Relaxed structures from a DFT study of Cl substituting for Si at the metastable form of the coincidence interface of Si-terminated NiSi2(111) with O-terminated α-quartz SiO2(0001)

They can include metastable forms and reference structures, such as a clean host or a free molecule. Learned potentials proposed many of the starting structures, and made any amorphous part.

A slab (Ni37O48Si94, net moment 3.8 μB), relaxed in r2SCAN with the first 33 atoms held:
179
Lattice="9.52 3.2978 0 -7.616 6.5957 0 0 0 39.92" pbc="T T F"
Si -4.725 6.438 15.118
Si 0.007 7.894 15.111
Si -1.216 3.281 15.294
Si 3.422 4.505 15.457
O 3.299 1.285 15.722
O 0.062 6.481 15.89
O -1.65 4.631 16.091
O -0.281 2.346 16.247
O 0.057 9.114 16.187
O -5.008 5.403 16.331
O 2.869 5.795 16.277
O 3.897 3.492 16.68
Si -0.904 5.771 17.042
Si 3.814 1.872 17.183
Si 0.181 2.374 17.831
Si 2.185 5.782 17.799
Si 0.182 8.958 17.827
Si -5.48 5.61 17.904
Si 5.989 5.664 18.043
Ni -1.783 7.681 18.413
Ni 2.107 1.283 18.648
Ni 0.314 4.602 18.624
Ni 4.049 4.513 18.654
Ni 2.094 7.889 18.708
Ni -3.618 4.494 18.822
Ni 7.812 4.509 18.758
Si 5.904 3.304 19.25
Si 0.221 0.179 19.264
Si 2.149 3.438 19.348
Si -1.619 3.474 19.327
Si -3.626 6.698 19.329
Si 3.986 6.716 19.282
Si 0.19 6.78 19.31
O 2.368 9.024 6.498
O -2.162 7.374 6.633
O 0.919 4.119 6.865
O 5.604 5.747 6.884
O 2.716 2.307 7.579
O 7.406 3.977 7.664
O -0.724 0.844 8.047
Si 1.933 9.235 8.041
O 4.071 2.455 8.068
Si 1.759 3.573 8.132
Si -2.755 7.574 8.122
Si 6.478 5.287 8.163
O -3.75 6.403 8.602
O 0.891 8.163 8.632
O -2.022 3.091 8.764
O 2.733 4.646 8.853
O -6.349 6.037 9.072
O 0.668 3.002 9.191
O 5.406 4.818 9.29
O -1.66 7.822 9.287
Si -4.89 6.228 9.723
Si -0.812 3.176 9.827
Si -0.181 8.154 9.83
Si 3.929 4.666 9.936
O -0.832 4.638 10.508
O 7.408 2.965 10.63
O -4.494 4.937 10.627
O 2.664 0.951 10.654
O 3.83 3.348 10.869
O 3.706 5.945 10.897
O 0.284 7.015 10.875
O -1.078 2.079 10.984
Si 3.14 2.12 11.643
Si -0.283 5.693 11.583
Si 7.877 4.061 11.708
Si 4.318 7.215 11.66
O 3.105 8.002 12.363
O 1.821 2.61 12.457
O 0.937 5.096 12.48
O -1.554 6.093 12.496
O 4.263 1.534 12.647
O 9.082 3.495 12.614
O 6.616 4.409 12.678
O 5.37 6.719 12.801
Si 1.166 3.765 13.372
Si -2.433 7.061 13.414
Si 2.334 8.978 13.363
Si 5.896 5.461 13.666
O -0.311 3.441 13.963
O -3.429 6.056 14.233
O 1.319 8.035 14.207
O -6.095 6.474 14.27
O -1.41 7.941 14.333
O 4.644 4.796 14.465
O 2.167 3.958 14.629
O -2.599 2.599 14.844
Si -1.714 7.782 20.764
Si 2.128 1.245 20.895
Si 0.26 4.534 20.885
Si 4.037 4.472 20.885
Si 2.119 7.835 20.936
Si 7.842 4.537 20.962
Si -3.536 4.556 21.004
Ni 0.22 0.145 21.738
Ni 5.943 3.378 21.678
Ni 0.202 6.733 21.717
Ni 4.046 6.698 21.671
Ni -1.634 3.435 21.758
Ni 2.144 3.43 21.764
Ni -3.593 6.749 21.753
Si -5.494 5.619 22.435
Si 2.12 5.636 22.43
Si 5.954 5.602 22.415
Si 0.251 2.33 22.48
Si 4.039 2.33 22.476
Si -1.679 5.645 22.469
Si 0.226 8.917 22.451
Si 0.218 0.137 24.042
Si -1.661 3.44 24.047
Si 2.146 3.425 24.048
Si 5.942 3.411 23.996
Si -3.587 6.742 24.041
Si 0.216 6.724 24.021
Si 4.035 6.721 23.996
Ni 5.938 5.618 24.746
Ni 0.244 2.337 24.832
Ni 4.054 2.337 24.83
Ni -5.497 5.618 24.786
Ni -1.691 5.647 24.817
Ni 2.132 5.635 24.777
Ni 0.219 8.909 24.804
Si -3.587 4.518 25.544
Si 7.839 4.523 25.529
Si 2.151 1.226 25.571
Si 4.037 4.536 25.551
Si 0.222 4.551 25.559
Si -1.681 7.831 25.623
Si 2.125 7.819 25.571
Si -5.479 5.624 27.136
Si 2.132 5.631 27.123
Si 5.94 5.613 27.093
Si 0.218 8.907 27.144
Si 0.246 2.341 27.151
Si 4.058 2.328 27.164
Si -1.696 5.662 27.151
Ni -3.583 4.508 27.844
Ni 7.84 4.515 27.818
Ni 2.173 1.23 27.883
Ni 4.047 4.531 27.859
Ni 0.211 4.578 27.862
Ni 2.127 7.809 27.884
Ni -1.681 7.837 27.974
Si 0.25 0.14 28.6
Si -1.677 3.415 28.612
Si 2.117 3.445 28.638
Si 5.951 3.44 28.737
Si 4.035 6.717 28.702
Si -3.57 6.692 28.751
Si 0.212 6.771 28.767
Si 4.03 4.446 30.203
Si -3.571 4.455 30.232
Si 7.886 4.488 30.171
Si 0.143 4.652 30.228
Si 2.259 1.285 30.323
Si 2.119 7.853 30.263
Si -1.795 7.898 30.503
Ni 0.306 0.172 30.811
Ni -1.656 3.361 30.847
Ni 1.968 3.584 30.87
Ni 6.032 3.569 31.018
Ni -3.601 6.54 31.027
Ni 4.021 6.741 30.962
Ni 0.175 6.825 31.074
Ni 3.963 2.354 31.473
Si 0.234 2.323 31.692
Si 2.001 5.753 31.814
Si 0.292 9.044 31.845
Si -1.683 5.543 31.855
Si -5.489 5.612 31.996
Si 6.002 5.666 31.983
Ni 3.796 4.686 32.47
Si 2.495 2.925 33.084
Si -1.705 3.517 33.215
Si -7.397 6.644 33.154
Si 4.258 6.773 33.388
Si 0.36 2.284 34.126
